Relaxed surfaces of YPaO4 (C2/m)

Miller indices refer to the conventional cell with roughly a = 6.5 Å, b = 11.3 Å, c = 12.5 Å, beta = 100.0°. A slab's termination, or an adsorbate's site, needn't be the most stable one. Unless it was free, the lattice is the bulk crystal's, which may come from another functional.

A (001) slab (24 O, 6 Pa and 6 Y atoms), relaxed in r2SCAN:
36
Lattice="6.5765 0 0 3.2883 5.6999 0 0 0 26.4287" pbc="T T F"
O 1.218 0 7.802
O 4.319 1.984 7.793
O 7.607 3.716 7.793
Y 5.489 0 8.639
Pa 2.184 1.913 8.598
Pa 5.472 3.787 8.598
O 3.272 0 9.325
O 6.586 1.927 9.282
O 3.297 3.773 9.282
O 2.208 1.866 10.77
O 5.496 3.834 10.77
O 5.436 0 10.857
Pa 3.348 0 11.702
Y 6.56 1.892 11.692
Y 3.272 3.807 11.692
O 1.176 0 12.43
O 4.339 1.841 12.416
O 7.627 3.859 12.416
O 3.22 0 13.998
O 6.633 1.841 14.012
O 3.345 3.859 14.012
Pa 1.048 0 14.727
Y 4.413 1.892 14.737
Y 7.701 3.807 14.737
O 5.537 0 15.572
O 2.188 1.866 15.659
O 5.477 3.834 15.659
O 1.124 0 17.104
O 4.387 1.927 17.146
O 7.675 3.773 17.146
Y 5.484 0 17.79
Pa 2.212 1.913 17.831
Pa 5.501 3.787 17.831
O 3.178 0 18.627
O 6.654 1.984 18.636
O 3.366 3.716 18.636

A (001) slab with H2O added as an adsorbate (2 H, 25 O, 6 Pa and 6 Y atoms), relaxed in r2SCAN with the first 24 atoms held:
39
Lattice="6.5765 0 0 3.2883 5.6999 0 0 0 26.4287" pbc="T T F"
O 4.319 1.984 6.543
O 7.607 3.716 6.543
O 1.218 0 6.552
Pa 2.184 1.913 7.348
Pa 5.472 3.787 7.348
Y 5.489 0 7.389
O 6.586 1.927 8.032
O 3.297 3.773 8.032
O 3.272 0 8.075
O 2.208 1.866 9.52
O 5.496 3.834 9.52
O 5.436 0 9.607
Y 6.56 1.892 10.442
Y 3.272 3.807 10.442
Pa 3.348 0 10.452
O 1.176 0 11.18
O 4.339 1.841 11.166
O 7.627 3.859 11.166
O 3.22 0 12.748
O 6.633 1.841 12.762
O 3.345 3.859 12.762
Pa 1.048 0 13.477
Y 4.413 1.892 13.487
Y 7.701 3.807 13.487
O 5.531 0.007 14.327
O 2.172 1.855 14.4
O 5.491 3.824 14.409
O 4.423 5.697 15.848
O 4.336 1.937 15.91
O 7.713 3.757 15.921
Y 5.486 0.008 16.535
Pa 2.186 1.893 16.598
Pa 5.502 3.788 16.58
O 6.606 1.959 17.345
O 6.485 5.666 17.388
O 3.437 3.797 17.45
H 3.061 2.855 18.984
O 2.485 2.092 19.206
H 3.062 1.341 19.386

A (001) slab with H2O added as an adsorbate (2 H, 25 O, 6 Pa and 6 Y atoms), relaxed in r2SCAN with the first 24 atoms held:
39
Lattice="6.5765 0 0 3.2883 5.6999 0 0 0 26.4287" pbc="T T F"
O 4.319 1.984 6.543
O 7.607 3.716 6.543
O 1.218 0 6.552
Pa 2.184 1.913 7.348
Pa 5.472 3.787 7.348
Y 5.489 0 7.389
O 6.586 1.927 8.032
O 3.297 3.773 8.032
O 3.272 0 8.075
O 2.208 1.866 9.52
O 5.496 3.834 9.52
O 5.436 0 9.607
Y 6.56 1.892 10.442
Y 3.272 3.807 10.442
Pa 3.348 0 10.452
O 1.176 0 11.18
O 4.339 1.841 11.166
O 7.627 3.859 11.166
O 3.22 0 12.748
O 6.633 1.841 12.762
O 3.345 3.859 12.762
Pa 1.048 0 13.477
Y 4.413 1.892 13.487
Y 7.701 3.807 13.487
O 5.542 0.002 14.303
O 2.192 1.858 14.417
O 5.49 3.838 14.418
O 4.41 1.923 15.893
O 7.712 3.782 15.908
O 4.381 5.693 15.877
Y 5.456 0.013 16.582
Pa 2.222 1.909 16.581
Pa 5.511 3.79 16.581
O 3.147 0.008 17.36
O 6.693 2.037 17.437
O 3.425 3.647 17.463
H 3.073 4.854 18.958
O 9.085 5.644 19.048
H 6.38 0.716 19.075
